Relaxed structures: Pm-3m MgAg(100) on P-6m2 WC(10-10)

4 cells of MgAg(100) on 5 of WC(10-10), with [001] along [1-21-6]; the film is strained by −1.2% and −3.6% in the plane and +3.9% along its normal. The learned potential PET-MAD placed the film on the substrate, for up to three pairs of terminations. DFT then relaxed up to 6 Å on each side of the interface, with the rest of the substrate held and the rest of the film rigid, and the same atoms of each slab alone.

The interface (16 Ag, 25 C, 16 Mg and 25 W atoms), relaxed in r2SCAN+rVV10:
82
Lattice="-5.6658 2.9049 0 -2.8329 -5.8098 0 0 0 38.4" pbc="T T F"
W -5.668 -2.905 6.948
W -2.835 -2.905 6.948
W -5.668 0 6.948
W -2.835 0 6.948
W -0.002 0 6.948
C -4.253 -4.358 7.675
C -7.086 -1.453 7.675
C -4.253 -1.453 7.675
C -1.42 -1.453 7.675
C -4.253 1.452 7.675
W -2.834 -4.357 9.379
W -5.667 -1.452 9.379
W -2.834 -1.452 9.379
W -5.667 1.452 9.379
W -2.834 1.452 9.379
C -7.087 -2.905 10.235
C -4.254 -2.905 10.235
C -1.421 -2.905 10.235
C -4.254 0 10.235
C -1.421 0 10.235
W -5.666 -2.905 11.909
W -2.833 -2.905 11.909
W -5.666 0 11.909
W -2.833 0 11.909
W 0 0 11.909
C -4.249 -4.357 12.748
C -7.082 -1.452 12.748
C -4.249 -1.452 12.748
C -1.416 -1.452 12.748
C -4.249 1.452 12.748
W -2.833 -4.356 14.426
W -5.665 -1.452 14.426
W -2.831 -1.451 14.423
W -5.665 1.454 14.424
W -2.834 1.453 14.424
C -7.083 -2.901 15.261
C -4.251 -2.904 15.255
C -7.078 0 15.259
C -4.251 0 15.262
C -1.414 0.004 15.267
W -8.497 -2.904 16.948
W -5.665 -2.911 16.934
W -2.832 -2.892 16.925
W -5.664 0.007 16.945
W -2.833 0.004 16.948
C -1.429 -1.447 17.641
C -4.241 1.454 17.624
C -4.219 -4.357 17.693
C -4.273 -1.457 17.669
C -7.079 -1.442 17.732
Mg -2.833 -3.74 19.584
Mg -5.633 -1.843 19.579
Mg -1.461 -0.634 19.681
Mg -4.206 0.93 19.726
Ag -4.95 -4.159 21.416
Ag -7.772 -2.781 21.439
Ag -3.529 -1.365 21.407
Ag -6.387 0.152 21.424
Mg -2.826 -3.492 23.134
Mg -5.658 -2.03 23.131
Mg -1.419 -0.57 23.118
Mg -4.235 0.851 23.118
Ag -4.951 -4.215 24.847
Ag -7.784 -2.763 24.847
Ag -3.534 -1.31 24.847
Ag -6.367 0.142 24.847
Mg -2.826 -3.489 26.554
Mg -5.659 -2.037 26.554
Mg -1.41 -0.584 26.554
Mg -4.243 0.868 26.554
Ag -4.953 -4.214 28.237
Ag -7.785 -2.762 28.237
Ag -3.536 -1.309 28.237
Ag -6.369 0.143 28.237
Mg -2.827 -3.49 29.959
Mg -5.66 -2.038 29.959
Mg -1.411 -0.585 29.959
Mg -4.244 0.867 29.959
Ag -4.952 -4.215 31.596
Ag -7.785 -2.763 31.596
Ag -3.536 -1.31 31.596
Ag -6.369 0.142 31.596

The strained slab of Pm-3m MgAg(100) alone (16 Ag and 16 Mg atoms), relaxed in r2SCAN+rVV10:
32
Lattice="-5.6658 2.9049 0 -2.8329 -5.8098 0 0 0 25.6" pbc="T T F"
Mg -2.823 -3.475 6.819
Mg -5.656 -2.022 6.819
Mg -1.407 -0.57 6.821
Mg -4.239 0.882 6.821
Ag -4.947 -4.199 8.442
Ag -7.78 -2.749 8.442
Ag -3.531 -1.298 8.442
Ag -6.365 0.156 8.442
Mg -2.823 -3.475 10.204
Mg -5.656 -2.022 10.204
Mg -1.407 -0.57 10.203
Mg -4.239 0.882 10.203
Ag -4.948 -4.201 11.937
Ag -7.781 -2.749 11.937
Ag -3.531 -1.296 11.937
Ag -6.364 0.156 11.937
Mg -2.823 -3.475 13.644
Mg -5.656 -2.022 13.644
Mg -1.407 -0.57 13.644
Mg -4.239 0.882 13.644
Ag -4.949 -4.2 15.327
Ag -7.782 -2.748 15.327
Ag -3.533 -1.295 15.327
Ag -6.366 0.157 15.327
Mg -2.824 -3.476 17.049
Mg -5.657 -2.023 17.049
Mg -1.408 -0.571 17.049
Mg -4.241 0.881 17.049
Ag -4.949 -4.201 18.686
Ag -7.782 -2.749 18.686
Ag -3.533 -1.296 18.686
Ag -6.365 0.156 18.686

The interface (16 Ag, 25 C, 16 Mg and 25 W atoms), relaxed in r2SCAN+rVV10:
82
Lattice="-5.6658 2.9049 0 -2.8329 -5.8098 0 0 0 38.4" pbc="T T F"
W -5.668 -2.905 6.978
W -2.835 -2.905 6.978
W -5.668 0 6.978
W -2.835 0 6.978
W -0.002 0 6.978
C -4.253 -4.358 7.704
C -7.086 -1.453 7.704
C -4.253 -1.453 7.704
C -1.42 -1.453 7.704
C -4.253 1.452 7.704
W -2.834 -4.357 9.409
W -5.667 -1.452 9.409
W -2.834 -1.452 9.409
W -5.667 1.452 9.409
W -2.834 1.452 9.409
C -7.087 -2.905 10.265
C -4.254 -2.905 10.265
C -1.421 -2.905 10.265
C -4.254 0 10.265
C -1.421 0 10.265
W -5.666 -2.905 11.939
W -2.833 -2.905 11.939
W -5.666 0 11.939
W -2.833 0 11.939
W 0 0 11.939
C -4.249 -4.357 12.777
C -7.082 -1.452 12.777
C -4.249 -1.452 12.777
C -1.416 -1.452 12.777
C -4.249 1.452 12.777
W -2.832 -4.358 14.453
W -5.665 -1.452 14.455
W -2.833 -1.454 14.453
W -5.664 1.453 14.454
W -2.832 1.452 14.456
C -7.076 -2.903 15.288
C -4.253 -2.908 15.289
C -7.08 0 15.29
C -4.247 0 15.289
C -1.416 0 15.29
W -8.493 -2.907 16.961
W -5.664 -2.905 16.989
W -2.834 -2.903 16.965
W -5.666 -0.005 16.977
W -2.831 0.001 16.978
C -4.246 -1.458 17.639
C -4.246 1.458 17.645
C -4.244 -4.38 17.674
C -1.409 -1.455 17.689
C -7.091 -1.432 17.669
Ag -1.771 -2.928 19.619
Ag -4.821 -1.448 19.737
Ag -0.837 -0.026 19.653
Ag -3.394 1.417 19.679
Mg -4.077 -3.644 21.319
Mg -7.005 -2.212 21.298
Mg -2.719 -0.789 21.418
Mg -5.519 0.756 21.389
Ag -4.861 -1.493 23.027
Ag -3.391 1.457 23.042
Ag -1.988 -2.95 23.078
Ag -0.577 -0.001 23.083
Mg -4.12 -3.651 24.78
Mg -6.953 -2.199 24.78
Mg -2.703 -0.747 24.78
Mg -5.536 0.706 24.78
Ag -1.995 -2.925 26.487
Ag -4.828 -1.473 26.487
Ag -0.579 -0.02 26.487
Ag -3.412 1.432 26.487
Mg -4.12 -3.653 28.159
Mg -6.953 -2.2 28.159
Mg -2.704 -0.748 28.159
Mg -5.537 0.705 28.159
Ag -1.995 -2.925 29.88
Ag -4.828 -1.472 29.88
Ag -0.579 -0.02 29.88
Ag -3.412 1.433 29.88
Mg -4.12 -3.652 31.497
Mg -6.953 -2.2 31.497
Mg -2.704 -0.747 31.497
Mg -5.537 0.705 31.497

The strained slab of Pm-3m MgAg(100) alone (16 Ag and 16 Mg atoms), relaxed in r2SCAN+rVV10:
32
Lattice="-5.6658 2.9049 0 -2.8329 -5.8098 0 0 0 25.6" pbc="T T F"
Ag -1.984 -2.931 6.88
Ag -4.817 -1.479 6.88
Ag -0.567 -0.026 6.88
Ag -3.4 1.426 6.88
Mg -4.108 -3.657 8.517
Mg -6.941 -2.205 8.517
Mg -2.692 -0.753 8.517
Mg -5.525 0.7 8.517
Ag -1.984 -2.931 10.277
Ag -4.817 -1.479 10.277
Ag -0.567 -0.026 10.277
Ag -3.4 1.426 10.277
Mg -4.108 -3.658 11.962
Mg -6.941 -2.205 11.962
Mg -2.692 -0.753 11.962
Mg -5.525 0.7 11.962
Ag -1.983 -2.931 13.67
Ag -4.816 -1.479 13.67
Ag -0.567 -0.026 13.67
Ag -3.4 1.426 13.67
Mg -4.109 -3.659 15.342
Mg -6.941 -2.206 15.342
Mg -2.692 -0.754 15.342
Mg -5.525 0.699 15.342
Ag -1.984 -2.931 17.062
Ag -4.817 -1.478 17.062
Ag -0.567 -0.026 17.062
Ag -3.4 1.427 17.062
Mg -4.108 -3.658 18.68
Mg -6.941 -2.206 18.68
Mg -2.692 -0.753 18.68
Mg -5.525 0.699 18.68
